Relaxed point defects in LaCaNi4 (R-3m)

Each is one defect in a periodic cell, named by the atoms that it adds and removes. Nearby atoms may have rearranged, and its site needn't be the most stable one. Unless it was free, the lattice is the bulk crystal's, which may come from another functional.

One interstitial H atom (Ca2HLa2Ni8), relaxed in r2SCAN with the lattice free:
13
Lattice="2.5577 4.4301 0 2.5577 -4.4301 0 0 11.8135 -8.5002" pbc="T T T"
Ca 2.555 13.279 -8.057
H 2.555 7.372 -6.984
Ni 2.555 8.91 -6.358
Ni 1.329 11.033 -6.358
Ni 3.78 11.033 -6.358
La 2.555 4.418 -4.829
Ni 2.555 10.325 -4.247
La 2.555 7.372 -3.583
Ni 1.285 0.732 -2.117
Ni 3.825 0.732 -2.117
Ni 2.555 2.932 -2.117
Ca 2.555 -1.488 -0.455
Ni 2.555 4.418 -0.137
